Relaxed structures: I41/a CaWO4(001) on P43212 ZnP2(001)

1 cell of CaWO4(001) on 1 of ZnP2(001), with [010] along [100]; the film is strained by −3.5% and −3.5% in the plane and +2.7% along its normal. The learned potential PET-MAD placed the film on the substrate, for up to three pairs of terminations. DFT then relaxed up to 6 Å on each side of the interface, with the rest of the substrate held and the rest of the film rigid, and the same atoms of each slab alone.

The interface (7 Ca, 28 O, 16 P, 7 W and 8 Zn atoms), relaxed in r2SCAN+rVV10:
66
Lattice="5.0366 0 0 0 5.0366 0 0 0 51.2" pbc="T T F"
P 3.63 1.012 6.737
Zn 2.032 4.403 7.144
P 0.034 0.035 8.132
P 2.632 2.392 8.086
P 0.971 1.59 9.329
Zn 4.339 3.268 9.476
Zn 1.743 0.681 11.329
P 3.431 4.037 11.483
P 2.56 2.422 12.712
P 4.995 4.94 12.677
P 4.124 1.519 13.906
Zn 0.775 3.2 14.059
Zn 3.2 0.775 15.921
P 1.519 4.124 16.075
P 2.422 2.56 17.268
P 4.94 4.995 17.303
P 4.035 3.426 18.504
Zn 0.685 1.743 18.651
Zn 3.262 4.336 20.513
P 1.596 1.005 20.671
P 0.015 0.08 21.826
P 2.421 2.632 21.951
Zn 4.35 1.935 23.069
P 0.93 3.63 23.15
O 4.689 1.337 25.085
O 3.213 3.953 25.231
Ca 1.343 2.782 26.049
W 3.903 0.19 26.204
O 2.547 1.07 26.996
O 0.152 4.41 27.166
O 0.031 1.898 27.944
O 2.677 3.604 27.998
Ca 1.39 0.269 28.966
W 3.915 2.784 28.981
O 3.092 1.537 29.953
O 4.757 4.006 29.972
O 0.564 1.567 30.853
O 2.244 3.991 30.85
Ca 3.923 0.262 31.854
W 1.405 2.78 31.853
O 2.626 1.947 32.849
O 0.198 3.627 32.858
O 0.2 1.109 33.74
O 2.623 4.467 33.748
W 1.404 0.262 34.747
Ca 3.923 2.781 34.744
O 2.244 1.475 35.748
O 0.565 4.083 35.745
O 4.762 1.473 36.632
O 3.082 4.085 36.635
W 3.923 0.262 37.635
Ca 1.405 2.78 37.636
O 2.716 1.109 38.64
O 0.107 4.465 38.631
O 0.138 1.966 39.561
O 2.682 3.608 39.557
W 3.923 2.781 40.532
Ca 1.405 0.263 40.566
O 3.091 1.554 41.519
O 4.754 4.007 41.518
O 0.54 1.508 42.487
O 2.268 4.053 42.488
Ca 3.921 0.263 43.407
W 1.402 2.781 43.422
O 2.57 1.917 44.42
O 0.229 3.643 44.419

The strained slab of I41/a CaWO4(001) alone (7 Ca, 28 O and 7 W atoms), relaxed in r2SCAN+rVV10:
42
Lattice="5.0366 0 0 0 5.0366 0 0 0 33.6" pbc="T T F"
O 4.715 1.403 7.154
O 2.995 4.125 7.154
W 3.857 0.243 8.167
Ca 1.34 2.76 8.155
O 2.59 1.121 9.101
O 0.093 4.402 9.094
O 0.045 1.915 10.03
O 2.637 3.607 10.029
Ca 1.339 0.24 11.002
W 3.857 2.758 11.018
O 3.033 1.518 11.998
O 4.683 3.995 12.001
O 0.5 1.544 12.909
O 2.18 3.969 12.906
Ca 3.859 0.239 13.911
W 1.341 2.758 13.909
O 2.562 1.924 14.905
O 0.134 3.605 14.914
O 0.136 1.087 15.796
O 2.56 4.444 15.804
W 1.34 0.24 16.803
Ca 3.859 2.759 16.8
O 2.18 1.453 17.804
O 0.501 4.06 17.801
O 4.699 1.451 18.689
O 3.018 4.062 18.691
W 3.859 0.24 19.691
Ca 1.341 2.758 19.692
O 2.652 1.086 20.696
O 0.043 4.443 20.687
O 0.074 1.943 21.617
O 2.618 3.585 21.613
Ca 1.341 0.241 22.623
W 3.859 2.758 22.588
O 3.027 1.531 23.575
O 4.69 3.985 23.575
O 0.477 1.486 24.543
O 2.204 4.03 24.544
Ca 3.858 0.241 25.463
W 1.338 2.759 25.478
O 2.506 1.895 26.477
O 0.165 3.62 26.475
